Relaxed crystal structures

Al2GeO4F2 (P42/mnm), relaxed in r2SCAN:
{"group": "P4_2/mnm", "cell": {"a": 4.396, "c": 8.605}, "sites": [["Al", "4e", 0, 0, 0.3178], ["Ge", "2a", 0, 0, 0], ["F", "4f", 0.3146, 0.3146, 0], ["O", "8j", 0.302, 0.302, 0.3409]]}

BeAs2O6 (P42/mnm), relaxed in r2SCAN:
{"group": "P4_2/mnm", "cell": {"a": 4.316, "c": 8.223}, "sites": [["As", "4e", 0, 0, 0.3308], ["Be", "2a", 0, 0, 0], ["O", "4f", 0.3071, 0.3071, 0], ["O", "8j", 0.3068, 0.3068, 0.3344]]}

PtGe2O6 (Pbcn), relaxed in r2SCAN:
{"group": "Pbcn", "cell": {"a": 13.06, "b": 5.426, "c": 4.924}, "sites": [["Pt", "4c", 0, 0.1544, 0.25], ["Ge", "8d", 0.1696, 0.3526, 0.7507], ["O", "8d", 0.0927, 0.4015, 0.435], ["O", "8d", 0.0837, 0.113, 0.9131], ["O", "8d", 0.2563, 0.1221, 0.5841]]}
